Relaxed structures from a DFT study of the reaction Ge2H6(g) → GeH3* + GeH3* (dissociative adsorption; the two halves go to facing atoms of two dimer rows) at whichever two nearby dimer atoms give the lowest path (bare Ge and bare Ge) on clean Ge(001)-2×1

They can include metastable forms and reference structures, such as a clean host or a free molecule. Learned potentials proposed many of the starting structures, and made any amorphous part.

A slab (Ge112H32), relaxed in r2SCAN+rVV10 with the first 64 atoms held:
144
Lattice="16.001 0 0 0 16.001 0 0 0 27.5" pbc="T T F"
H 2 0.829 6
H 6 0.829 6
H 10.001 0.829 6
H 14.001 0.829 6
H 2 3.171 6
H 6 3.171 6
H 10.001 3.171 6
H 14.001 3.171 6
H 2 4.829 6
H 6 4.829 6
H 10.001 4.829 6
H 14.001 4.829 6
H 2 7.171 6
H 6 7.171 6
H 10.001 7.171 6
H 14.001 7.171 6
H 2 8.83 6
H 6 8.83 6
H 10.001 8.83 6
H 14.001 8.83 6
H 2 11.172 6
H 6 11.172 6
H 10.001 11.172 6
H 14.001 11.172 6
H 2 12.83 6
H 6 12.83 6
H 10.001 12.83 6
H 14.001 12.83 6
H 2 15.172 6
H 6 15.172 6
H 10.001 15.172 6
H 14.001 15.172 6
Ge 2 2 7
Ge 6 2 7
Ge 10.001 2 7
Ge 14.001 2 7
Ge 2 6 7
Ge 6 6 7
Ge 10.001 6 7
Ge 14.001 6 7
Ge 2 10.001 7
Ge 6 10.001 7
Ge 10.001 10.001 7
Ge 14.001 10.001 7
Ge 2 14.001 7
Ge 6 14.001 7
Ge 10.001 14.001 7
Ge 14.001 14.001 7
Ge 0 2 8.414
Ge 4 2 8.414
Ge 8.001 2 8.414
Ge 12.001 2 8.414
Ge 0 6 8.414
Ge 4 6 8.414
Ge 8.001 6 8.414
Ge 12.001 6 8.414
Ge 0 10.001 8.414
Ge 4 10.001 8.414
Ge 8.001 10.001 8.414
Ge 12.001 10.001 8.414
Ge 0 14.001 8.414
Ge 4 14.001 8.414
Ge 8.001 14.001 8.414
Ge 12.001 14.001 8.414
Ge 4.063 0 9.823
Ge 7.989 0 9.826
Ge 12.066 0.001 9.823
Ge 15.988 0 9.825
Ge 4.012 4.002 9.823
Ge 7.935 4 9.824
Ge 12.013 4.001 9.825
Ge 15.936 4.001 9.823
Ge 4.065 8.001 9.824
Ge 7.989 8 9.825
Ge 12.066 8 9.824
Ge 15.989 8.002 9.826
Ge 4.014 12 9.824
Ge 7.937 12 9.823
Ge 12.015 12.001 9.824
Ge 15.936 12.001 9.824
Ge 2.033 0.001 11.145
Ge 1.967 4.002 11.143
Ge 9.967 3.997 11.145
Ge 2.035 8.002 11.142
Ge 10.035 7.998 11.144
Ge 1.966 12.002 11.142
Ge 9.968 11.992 11.14
Ge 10.035 15.996 11.145
Ge 6.031 0.001 11.33
Ge 14.032 0.001 11.33
Ge 5.969 4.001 11.329
Ge 13.97 4 11.33
Ge 6.032 8.001 11.329
Ge 14.032 8.002 11.331
Ge 5.97 12.002 11.329
Ge 13.969 12.002 11.33
Ge 1.999 2.003 12.531
Ge 9.999 1.996 12.535
Ge 2 6.002 12.531
Ge 10 5.998 12.533
Ge 1.999 10.003 12.532
Ge 9.999 9.995 12.535
Ge 1.999 14.001 12.533
Ge 10 13.991 12.527
Ge 5.997 2.002 12.79
Ge 14 2.001 12.789
Ge 5.999 6.001 12.79
Ge 14.001 6 12.79
Ge 6.001 10.002 12.788
Ge 13.999 10.002 12.79
Ge 6.002 14.001 12.79
Ge 14 14.003 12.791
Ge 3.911 1.872 14.127
Ge 11.913 1.876 14.126
Ge 0.086 2.128 14.124
Ge 8.083 2.134 14.131
Ge 0.088 5.869 14.124
Ge 8.087 5.874 14.126
Ge 3.912 6.13 14.128
Ge 11.914 6.136 14.125
Ge 3.915 9.873 14.122
Ge 11.911 9.87 14.128
Ge 0.084 10.129 14.125
Ge 8.086 10.131 14.128
Ge 0.085 13.868 14.131
Ge 8.092 13.874 14.12
Ge 3.915 14.133 14.126
Ge 11.912 14.133 14.124
Ge 8.986 0.006 14.908
Ge 3.012 4.002 14.915
Ge 11.013 4.006 14.91
Ge 0.99 8 14.908
Ge 8.986 8.002 14.917
Ge 3.016 12.002 14.909
Ge 11.013 12.003 14.911
Ge 0.986 15.998 14.913
Ge 3.376 0 15.742
Ge 11.373 0.004 15.736
Ge 0.62 3.999 15.738
Ge 8.624 4.006 15.742
Ge 3.377 8.003 15.736
Ge 11.377 8.001 15.746
Ge 0.625 11.996 15.744
Ge 8.623 12.005 15.737

A slab (Ge114H38), relaxed in r2SCAN+rVV10 with the first 64 atoms held:
152
Lattice="16.001 0 0 0 16.001 0 0 0 27.5" pbc="T T F"
H 2 0.829 6
H 6 0.829 6
H 10.001 0.829 6
H 14.001 0.829 6
H 2 3.171 6
H 6 3.171 6
H 10.001 3.171 6
H 14.001 3.171 6
H 2 4.829 6
H 6 4.829 6
H 10.001 4.829 6
H 14.001 4.829 6
H 2 7.171 6
H 6 7.171 6
H 10.001 7.171 6
H 14.001 7.171 6
H 2 8.83 6
H 6 8.83 6
H 10.001 8.83 6
H 14.001 8.83 6
H 2 11.172 6
H 6 11.172 6
H 10.001 11.172 6
H 14.001 11.172 6
H 2 12.83 6
H 6 12.83 6
H 10.001 12.83 6
H 14.001 12.83 6
H 2 15.172 6
H 6 15.172 6
H 10.001 15.172 6
H 14.001 15.172 6
Ge 2 2 7
Ge 6 2 7
Ge 10.001 2 7
Ge 14.001 2 7
Ge 2 6 7
Ge 6 6 7
Ge 10.001 6 7
Ge 14.001 6 7
Ge 2 10.001 7
Ge 6 10.001 7
Ge 10.001 10.001 7
Ge 14.001 10.001 7
Ge 2 14.001 7
Ge 6 14.001 7
Ge 10.001 14.001 7
Ge 14.001 14.001 7
Ge 0 2 8.414
Ge 4 2 8.414
Ge 8.001 2 8.414
Ge 12.001 2 8.414
Ge 0 6 8.414
Ge 4 6 8.414
Ge 8.001 6 8.414
Ge 12.001 6 8.414
Ge 0 10.001 8.414
Ge 4 10.001 8.414
Ge 8.001 10.001 8.414
Ge 12.001 10.001 8.414
Ge 0 14.001 8.414
Ge 4 14.001 8.414
Ge 8.001 14.001 8.414
Ge 12.001 14.001 8.414
Ge 4.06 -0.001 9.826
Ge 7.986 0 9.826
Ge 12.063 0 9.824
Ge 15.986 0.003 9.821
Ge 4.012 4 9.825
Ge 7.936 4 9.825
Ge 12.013 4 9.825
Ge 15.938 4 9.824
Ge 4.06 8.001 9.826
Ge 7.986 8.001 9.825
Ge 12.065 7.999 9.822
Ge 15.988 7.999 9.822
Ge 4.013 12 9.824
Ge 7.938 12.001 9.824
Ge 12.017 12.002 9.822
Ge 15.941 12.001 9.822
Ge 2.024 0.002 11.143
Ge 10.033 0 11.145
Ge 1.969 3.999 11.147
Ge 9.967 4.001 11.145
Ge 2.026 8.001 11.146
Ge 10.034 7.998 11.141
Ge 1.969 12 11.144
Ge 9.973 12.003 11.139
Ge 14.032 0.001 11.327
Ge 5.968 4 11.331
Ge 13.971 3.999 11.33
Ge 6.029 8.002 11.332
Ge 14.033 7.998 11.326
Ge 5.971 12.001 11.329
Ge 13.974 12.001 11.326
Ge 6.028 15.999 11.332
Ge 2.002 2 12.538
Ge 10.002 2 12.536
Ge 2 6 12.534
Ge 10 6.002 12.535
Ge 2.01 9.997 12.531
Ge 10.009 10.001 12.523
Ge 2.006 14.006 12.522
Ge 10.003 13.999 12.533
Ge 5.998 1.999 12.792
Ge 14.005 1.999 12.791
Ge 5.998 6.002 12.793
Ge 14.002 5.999 12.791
Ge 6.001 10.003 12.793
Ge 14.014 9.999 12.781
Ge 5.998 13.997 12.795
Ge 14.015 14.002 12.785
Ge 3.915 1.868 14.135
Ge 11.916 1.874 14.129
Ge 0.091 2.127 14.133
Ge 8.085 2.129 14.127
Ge 0.088 5.868 14.129
Ge 8.085 5.872 14.131
Ge 3.912 6.13 14.132
Ge 11.914 6.131 14.129
Ge 3.902 9.876 14.111
Ge 11.926 9.866 14.115
Ge 0.095 10.141 14.124
Ge 8.1 10.129 14.113
Ge 0.1 13.861 14.125
Ge 8.09 13.873 14.129
Ge 3.892 14.126 14.101
Ge 11.926 14.137 14.12
Ge 8.988 0.002 14.914
Ge 3.013 3.999 14.922
Ge 11.013 4.002 14.917
Ge 0.981 8.004 14.899
Ge 8.988 8.001 14.916
Ge 11.046 12.001 14.899
Ge 0.993 15.994 14.909
Ge 3.054 12.002 15.019
Ge 11.378 0 15.738
Ge 0.623 4 15.743
Ge 8.621 3.998 15.739
Ge 3.362 8.012 15.725
Ge 11.38 8.006 15.738
Ge 8.663 11.995 15.719
Ge 3.38 15.983 15.731
Ge 0.596 12 15.77
H 6.399 9.358 16.619
H 5.854 13.109 16.671
H 3.696 11.912 16.814
Ge 5.073 12.169 17.575
Ge 6.094 10.025 17.954
H 7.382 10.249 18.735
H 5.132 9.166 18.764
H 4.63 12.898 18.84

A slab (Ge114H38), relaxed in r2SCAN+rVV10 with the first 64 atoms held:
152
Lattice="16.001 0 0 0 16.001 0 0 0 27.5" pbc="T T F"
H 2 0.829 6
H 6 0.829 6
H 10.001 0.829 6
H 14.001 0.829 6
H 2 3.171 6
H 6 3.171 6
H 10.001 3.171 6
H 14.001 3.171 6
H 2 4.829 6
H 6 4.829 6
H 10.001 4.829 6
H 14.001 4.829 6
H 2 7.171 6
H 6 7.171 6
H 10.001 7.171 6
H 14.001 7.171 6
H 2 8.83 6
H 6 8.83 6
H 10.001 8.83 6
H 14.001 8.83 6
H 2 11.172 6
H 6 11.172 6
H 10.001 11.172 6
H 14.001 11.172 6
H 2 12.83 6
H 6 12.83 6
H 10.001 12.83 6
H 14.001 12.83 6
H 2 15.172 6
H 6 15.172 6
H 10.001 15.172 6
H 14.001 15.172 6
Ge 2 2 7
Ge 6 2 7
Ge 10.001 2 7
Ge 14.001 2 7
Ge 2 6 7
Ge 6 6 7
Ge 10.001 6 7
Ge 14.001 6 7
Ge 2 10.001 7
Ge 6 10.001 7
Ge 10.001 10.001 7
Ge 14.001 10.001 7
Ge 2 14.001 7
Ge 6 14.001 7
Ge 10.001 14.001 7
Ge 14.001 14.001 7
Ge 0 2 8.414
Ge 4 2 8.414
Ge 8.001 2 8.414
Ge 12.001 2 8.414
Ge 0 6 8.414
Ge 4 6 8.414
Ge 8.001 6 8.414
Ge 12.001 6 8.414
Ge 0 10.001 8.414
Ge 4 10.001 8.414
Ge 8.001 10.001 8.414
Ge 12.001 10.001 8.414
Ge 0 14.001 8.414
Ge 4 14.001 8.414
Ge 8.001 14.001 8.414
Ge 12.001 14.001 8.414
Ge 4.062 0 9.823
Ge 7.988 0.001 9.824
Ge 12.063 0 9.823
Ge 15.986 0 9.825
Ge 4.012 4 9.824
Ge 7.94 4 9.825
Ge 12.015 3.998 9.822
Ge 15.936 4 9.824
Ge 4.063 8 9.823
Ge 7.989 8.001 9.824
Ge 12.062 8 9.823
Ge 15.986 8.001 9.826
Ge 4.014 12 9.825
Ge 7.942 12 9.826
Ge 12.018 12.003 9.821
Ge 15.937 12 9.825
Ge 2.031 0.001 11.143
Ge 10.032 0.003 11.145
Ge 1.967 4 11.145
Ge 9.974 3.999 11.144
Ge 2.032 8.002 11.144
Ge 10.033 8.003 11.145
Ge 1.968 11.999 11.146
Ge 9.978 12.002 11.142
Ge 6.03 0.002 11.327
Ge 14.029 0 11.331
Ge 5.97 4 11.328
Ge 13.969 4.001 11.33
Ge 6.03 8.001 11.327
Ge 14.028 8.001 11.33
Ge 5.972 11.999 11.329
Ge 13.969 11.999 11.331
Ge 1.998 2 12.535
Ge 9.999 2 12.538
Ge 1.997 6.001 12.533
Ge 9.995 5.998 12.525
Ge 2 9.999 12.539
Ge 9.998 10.009 12.527
Ge 1.998 14.001 12.531
Ge 10.003 14.002 12.53
Ge 5.999 2.001 12.789
Ge 13.996 2 12.791
Ge 5.997 6 12.788
Ge 13.99 6.001 12.791
Ge 6.001 9.999 12.79
Ge 13.988 9.999 12.794
Ge 5.996 14.002 12.786
Ge 13.997 14 12.792
Ge 3.912 1.871 14.128
Ge 11.91 1.872 14.134
Ge 0.083 2.127 14.128
Ge 8.083 2.132 14.131
Ge 0.081 5.87 14.125
Ge 8.097 5.864 14.097
Ge 3.911 6.128 14.127
Ge 11.9 6.136 14.127
Ge 3.918 9.872 14.133
Ge 11.9 9.86 14.136
Ge 0.081 10.127 14.127
Ge 8.104 10.124 14.097
Ge 0.086 13.87 14.127
Ge 8.084 13.878 14.115
Ge 3.911 14.131 14.126
Ge 11.909 14.128 14.131
Ge 0.984 -0.002 14.915
Ge 8.985 0.002 14.917
Ge 3.011 4 14.915
Ge 11.005 4.004 14.907
Ge 0.979 7.998 14.917
Ge 3.014 12.001 14.914
Ge 11.01 11.996 14.91
Ge 8.93 7.992 15.011
Ge 3.375 0 15.739
Ge 11.375 -0.001 15.743
Ge 0.621 4 15.738
Ge 8.619 4.013 15.729
Ge 3.373 7.998 15.74
Ge 0.625 11.999 15.737
Ge 8.615 12.002 15.708
Ge 11.383 7.992 15.769
H 8.108 7.83 16.725
H 6.371 9.552 17.068
Ge 7.404 8.736 17.831
H 10.287 10.227 17.962
H 6.717 7.695 18.709
Ge 9.144 9.979 18.934
H 8.565 11.296 19.426
H 9.638 9.147 20.112

A slab (Ge114H38), relaxed in r2SCAN+rVV10 with the first 64 atoms held:
152
Lattice="16.001 0 0 0 16.001 0 0 0 27.5" pbc="T T F"
H 2 0.829 6
H 6 0.829 6
H 10.001 0.829 6
H 14.001 0.829 6
H 2 3.171 6
H 6 3.171 6
H 10.001 3.171 6
H 14.001 3.171 6
H 2 4.829 6
H 6 4.829 6
H 10.001 4.829 6
H 14.001 4.829 6
H 2 7.171 6
H 6 7.171 6
H 10.001 7.171 6
H 14.001 7.171 6
H 2 8.83 6
H 6 8.83 6
H 10.001 8.83 6
H 14.001 8.83 6
H 2 11.172 6
H 6 11.172 6
H 10.001 11.172 6
H 14.001 11.172 6
H 2 12.83 6
H 6 12.83 6
H 10.001 12.83 6
H 14.001 12.83 6
H 2 15.172 6
H 6 15.172 6
H 10.001 15.172 6
H 14.001 15.172 6
Ge 2 2 7
Ge 6 2 7
Ge 10.001 2 7
Ge 14.001 2 7
Ge 2 6 7
Ge 6 6 7
Ge 10.001 6 7
Ge 14.001 6 7
Ge 2 10.001 7
Ge 6 10.001 7
Ge 10.001 10.001 7
Ge 14.001 10.001 7
Ge 2 14.001 7
Ge 6 14.001 7
Ge 10.001 14.001 7
Ge 14.001 14.001 7
Ge 0 2 8.414
Ge 4 2 8.414
Ge 8.001 2 8.414
Ge 12.001 2 8.414
Ge 0 6 8.414
Ge 4 6 8.414
Ge 8.001 6 8.414
Ge 12.001 6 8.414
Ge 0 10.001 8.414
Ge 4 10.001 8.414
Ge 8.001 10.001 8.414
Ge 12.001 10.001 8.414
Ge 0 14.001 8.414
Ge 4 14.001 8.414
Ge 8.001 14.001 8.414
Ge 12.001 14.001 8.414
Ge 4.065 0 9.824
Ge 7.988 0 9.825
Ge 12.062 -0.001 9.824
Ge 15.986 0 9.826
Ge 4.014 4.001 9.827
Ge 7.939 4.001 9.826
Ge 12.014 3.997 9.819
Ge 15.937 4.001 9.824
Ge 4.063 8 9.823
Ge 7.987 8.001 9.823
Ge 12.063 8 9.82
Ge 15.986 8.001 9.825
Ge 4.015 12 9.826
Ge 7.94 12 9.826
Ge 12.018 12.005 9.817
Ge 15.938 12.001 9.824
Ge 2.033 0.001 11.144
Ge 10.031 0.001 11.149
Ge 1.967 4.002 11.146
Ge 9.975 3.998 11.142
Ge 2.032 8.001 11.143
Ge 10.034 8 11.139
Ge 1.968 11.999 11.145
Ge 9.98 12.007 11.137
Ge 6.032 0 11.332
Ge 14.028 -0.001 11.331
Ge 5.97 4.004 11.335
Ge 13.966 3.998 11.325
Ge 6.029 8 11.329
Ge 14.027 8 11.327
Ge 5.971 11.997 11.334
Ge 13.968 12.003 11.325
Ge 1.998 2.001 12.535
Ge 9.998 2.001 12.538
Ge 1.995 6.004 12.538
Ge 9.995 5.995 12.519
Ge 1.994 9.998 12.536
Ge 10.004 10.01 12.509
Ge 1.997 14.001 12.533
Ge 9.997 14.001 12.535
Ge 6 2.001 12.792
Ge 13.993 2 12.79
Ge 6.001 6.006 12.798
Ge 13.979 5.996 12.783
Ge 6.002 9.995 12.795
Ge 13.982 10.003 12.783
Ge 6.001 13.999 12.793
Ge 13.993 13.999 12.792
Ge 3.912 1.872 14.128
Ge 11.909 1.872 14.135
Ge 0.08 2.125 14.126
Ge 8.084 2.13 14.135
Ge 0.065 5.857 14.117
Ge 8.111 5.876 14.098
Ge 3.908 6.132 14.136
Ge 11.897 6.139 14.125
Ge 3.907 9.872 14.133
Ge 11.898 9.861 14.124
Ge 0.067 10.135 14.117
Ge 8.122 10.122 14.079
Ge 0.082 13.869 14.126
Ge 8.085 13.865 14.135
Ge 3.912 14.133 14.128
Ge 11.905 14.127 14.133
Ge 3.008 4 14.916
Ge 11.004 4.006 14.906
Ge 0.934 7.994 14.898
Ge 3.008 12.005 14.914
Ge 11.002 11.993 14.908
Ge 0.982 15.998 14.914
Ge 8.984 15.998 14.921
Ge 8.95 8.001 15.023
Ge 3.372 0.001 15.741
Ge 11.375 -0.001 15.744
Ge 0.615 3.997 15.737
Ge 8.619 4.018 15.728
Ge 3.311 8.003 15.73
Ge 0.617 11.997 15.737
Ge 8.614 11.971 15.724
Ge 11.409 8 15.774
H 6.083 9.037 16.209
H 8.262 8.03 16.798
H 6.243 6.613 16.875
Ge 6.696 8.035 17.176
Ge 6.614 8.717 19.482
H 7.233 10.1 19.592
H 5.158 8.753 19.923
H 7.391 7.719 20.324

A slab (Ge114H40), relaxed in r2SCAN+rVV10 with the first 64 atoms held:
154
Lattice="16.001 0 0 0 16.001 0 0 0 27.5" pbc="T T F"
H 2 0.829 6
H 6 0.829 6
H 10.001 0.829 6
H 14.001 0.829 6
H 2 3.171 6
H 6 3.171 6
H 10.001 3.171 6
H 14.001 3.171 6
H 2 4.829 6
H 6 4.829 6
H 10.001 4.829 6
H 14.001 4.829 6
H 2 7.171 6
H 6 7.171 6
H 10.001 7.171 6
H 14.001 7.171 6
H 2 8.83 6
H 6 8.83 6
H 10.001 8.83 6
H 14.001 8.83 6
H 2 11.172 6
H 6 11.172 6
H 10.001 11.172 6
H 14.001 11.172 6
H 2 12.83 6
H 6 12.83 6
H 10.001 12.83 6
H 14.001 12.83 6
H 2 15.172 6
H 6 15.172 6
H 10.001 15.172 6
H 14.001 15.172 6
Ge 2 2 7
Ge 6 2 7
Ge 10.001 2 7
Ge 14.001 2 7
Ge 2 6 7
Ge 6 6 7
Ge 10.001 6 7
Ge 14.001 6 7
Ge 2 10.001 7
Ge 6 10.001 7
Ge 10.001 10.001 7
Ge 14.001 10.001 7
Ge 2 14.001 7
Ge 6 14.001 7
Ge 10.001 14.001 7
Ge 14.001 14.001 7
Ge 0 2 8.414
Ge 4 2 8.414
Ge 8.001 2 8.414
Ge 12.001 2 8.414
Ge 0 6 8.414
Ge 4 6 8.414
Ge 8.001 6 8.414
Ge 12.001 6 8.414
Ge 0 10.001 8.414
Ge 4 10.001 8.414
Ge 8.001 10.001 8.414
Ge 12.001 10.001 8.414
Ge 0 14.001 8.414
Ge 4 14.001 8.414
Ge 8.001 14.001 8.414
Ge 12.001 14.001 8.414
Ge 4.06 0 9.826
Ge 7.986 0 9.83
Ge 12.062 0 9.825
Ge 15.988 0 9.829
Ge 4.019 3.998 9.822
Ge 7.944 3.998 9.823
Ge 12.021 3.996 9.818
Ge 15.951 3.999 9.823
Ge 4.05 8.001 9.824
Ge 7.979 8.001 9.822
Ge 12.051 8.001 9.822
Ge 15.983 8 9.822
Ge 4.019 12.003 9.822
Ge 7.942 12.003 9.823
Ge 12.014 12.003 9.822
Ge 15.944 12.004 9.82
Ge 1.982 4.004 11.147
Ge 9.981 3.996 11.136
Ge 2.021 8 11.148
Ge 10.02 8.002 11.143
Ge 1.975 12.003 11.138
Ge 9.973 11.995 11.145
Ge 2.032 0.001 11.155
Ge 10.034 -0.001 11.154
Ge 6.024 0 11.336
Ge 14.027 0 11.334
Ge 5.974 4.002 11.329
Ge 13.979 3.997 11.32
Ge 6.016 8.002 11.327
Ge 14.019 8.001 11.321
Ge 5.974 11.999 11.33
Ge 13.974 12.005 11.32
Ge 1.992 2.006 12.541
Ge 9.993 2.004 12.539
Ge 1.967 5.996 12.524
Ge 9.968 5.99 12.501
Ge 1.947 10.013 12.507
Ge 9.95 10.004 12.521
Ge 1.989 13.996 12.538
Ge 9.99 13.994 12.536
Ge 5.99 2.004 12.795
Ge 13.996 2.003 12.792
Ge 6.027 6.001 12.791
Ge 14.031 5.993 12.775
Ge 6.023 10 12.793
Ge 14.025 10.008 12.774
Ge 5.989 13.998 12.796
Ge 13.995 13.998 12.793
Ge 3.904 1.867 14.14
Ge 11.909 1.86 14.135
Ge 0.078 2.131 14.136
Ge 8.077 2.129 14.133
Ge 0.112 5.904 14.12
Ge 8.128 5.908 14.109
Ge 3.907 6.039 14.087
Ge 11.908 6.022 14.05
Ge 3.887 9.974 14.053
Ge 11.905 9.978 14.054
Ge 0.106 10.099 14.119
Ge 8.11 10.083 14.144
Ge 0.077 13.87 14.137
Ge 8.076 13.867 14.133
Ge 3.902 14.142 14.139
Ge 11.906 14.14 14.134
Ge 0.975 0 14.921
Ge 2.953 3.964 14.949
Ge 10.955 3.956 14.934
Ge 2.947 12.045 14.938
Ge 10.952 12.043 14.935
Ge 8.978 15.999 14.917
Ge 0.656 8.001 15.273
Ge 3.152 8.016 15.348
Ge 8.677 7.984 15.317
Ge 11.171 7.999 15.303
Ge 11.369 -0.001 15.745
Ge 0.566 4.019 15.741
Ge 8.571 4.02 15.73
Ge 0.564 11.982 15.742
Ge 8.571 11.985 15.744
Ge 3.365 0.004 15.752
H 0.196 8.002 16.745
H 11.754 7.997 16.727
Ge 3.893 8.24 17.643
Ge 8.133 7.758 17.669
H 5.157 9.092 17.712
H 6.865 6.928 17.838
H 4.157 6.884 18.29
H 7.937 9.115 18.339
H 9.278 7.026 18.365
H 2.785 8.955 18.412

A slab (Ge114H38), relaxed in r2SCAN+rVV10 with the first 64 atoms held:
152
Lattice="16.001 0 0 0 16.001 0 0 0 27.5" pbc="T T F"
H 2 0.829 6
H 6 0.829 6
H 10.001 0.829 6
H 14.001 0.829 6
H 2 3.171 6
H 6 3.171 6
H 10.001 3.171 6
H 14.001 3.171 6
H 2 4.829 6
H 6 4.829 6
H 10.001 4.829 6
H 14.001 4.829 6
H 2 7.171 6
H 6 7.171 6
H 10.001 7.171 6
H 14.001 7.171 6
H 2 8.83 6
H 6 8.83 6
H 10.001 8.83 6
H 14.001 8.83 6
H 2 11.172 6
H 6 11.172 6
H 10.001 11.172 6
H 14.001 11.172 6
H 2 12.83 6
H 6 12.83 6
H 10.001 12.83 6
H 14.001 12.83 6
H 2 15.172 6
H 6 15.172 6
H 10.001 15.172 6
H 14.001 15.172 6
Ge 2 2 7
Ge 6 2 7
Ge 10.001 2 7
Ge 14.001 2 7
Ge 2 6 7
Ge 6 6 7
Ge 10.001 6 7
Ge 14.001 6 7
Ge 2 10.001 7
Ge 6 10.001 7
Ge 10.001 10.001 7
Ge 14.001 10.001 7
Ge 2 14.001 7
Ge 6 14.001 7
Ge 10.001 14.001 7
Ge 14.001 14.001 7
Ge 0 2 8.414
Ge 4 2 8.414
Ge 8.001 2 8.414
Ge 12.001 2 8.414
Ge 0 6 8.414
Ge 4 6 8.414
Ge 8.001 6 8.414
Ge 12.001 6 8.414
Ge 0 10.001 8.414
Ge 4 10.001 8.414
Ge 8.001 10.001 8.414
Ge 12.001 10.001 8.414
Ge 0 14.001 8.414
Ge 4 14.001 8.414
Ge 8.001 14.001 8.414
Ge 12.001 14.001 8.414
Ge 4.062 0 9.824
Ge 7.986 0 9.828
Ge 12.062 0 9.824
Ge 15.988 0 9.827
Ge 4.019 3.999 9.822
Ge 7.945 3.999 9.824
Ge 12.018 3.996 9.819
Ge 15.952 3.999 9.824
Ge 4.052 8.001 9.826
Ge 7.98 8 9.825
Ge 12.05 8.001 9.824
Ge 15.983 8 9.824
Ge 4.018 12.002 9.823
Ge 7.944 12.002 9.823
Ge 12.012 12.002 9.823
Ge 15.945 12.004 9.82
Ge 2.033 0.003 11.148
Ge 9.981 3.996 11.143
Ge 10.02 8.001 11.149
Ge 1.974 12.007 11.143
Ge 10.032 15.998 11.15
Ge 1.981 4.005 11.152
Ge 2.02 8.001 11.152
Ge 9.974 11.991 11.151
Ge 6.026 0 11.334
Ge 14.026 0.001 11.33
Ge 5.974 4 11.326
Ge 13.977 3.993 11.316
Ge 6.018 8.002 11.331
Ge 14.019 8.001 11.323
Ge 5.976 12.002 11.326
Ge 13.973 12.009 11.316
Ge 1.995 2.003 12.537
Ge 9.995 1.998 12.538
Ge 1.976 6.003 12.536
Ge 9.958 5.995 12.516
Ge 1.956 10.009 12.516
Ge 9.939 9.994 12.537
Ge 1.992 14.003 12.535
Ge 9.993 13.995 12.536
Ge 5.994 2.003 12.793
Ge 13.995 2.001 12.789
Ge 6.026 5.996 12.789
Ge 14.027 5.991 12.772
Ge 6.023 10.007 12.79
Ge 14.021 10.011 12.771
Ge 5.994 13.999 12.795
Ge 13.993 14.001 12.79
Ge 3.907 1.863 14.135
Ge 11.91 1.861 14.133
Ge 0.078 2.126 14.128
Ge 8.079 2.131 14.133
Ge 0.1 5.897 14.12
Ge 8.115 5.904 14.12
Ge 3.919 6.037 14.099
Ge 11.919 6.031 14.064
Ge 3.897 9.977 14.061
Ge 11.914 9.976 14.064
Ge 0.094 10.103 14.119
Ge 0.077 13.874 14.129
Ge 8.08 13.868 14.133
Ge 3.905 14.144 14.135
Ge 11.906 14.145 14.133
Ge 8.096 10.089 14.157
Ge 0.978 -0.001 14.916
Ge 8.981 0 14.916
Ge 2.955 3.959 14.938
Ge 10.962 3.961 14.927
Ge 2.951 12.047 14.929
Ge 10.959 12.046 14.929
Ge 0.637 8 15.282
Ge 3.142 8.017 15.346
Ge 8.652 7.985 15.322
Ge 11.174 8.004 15.333
Ge 11.372 0.003 15.747
Ge 0.57 4.009 15.731
Ge 8.58 4.016 15.733
Ge 0.567 11.99 15.732
Ge 8.579 11.992 15.749
Ge 3.368 0.002 15.75
Ge 3.909 8.263 17.63
Ge 8.122 7.751 17.679
H 5.195 9.086 17.664
H 6.868 6.902 17.859
H 4.148 6.916 18.304
H 7.911 9.107 18.346
H 9.285 7.04 18.368
H 2.829 9.024 18.395
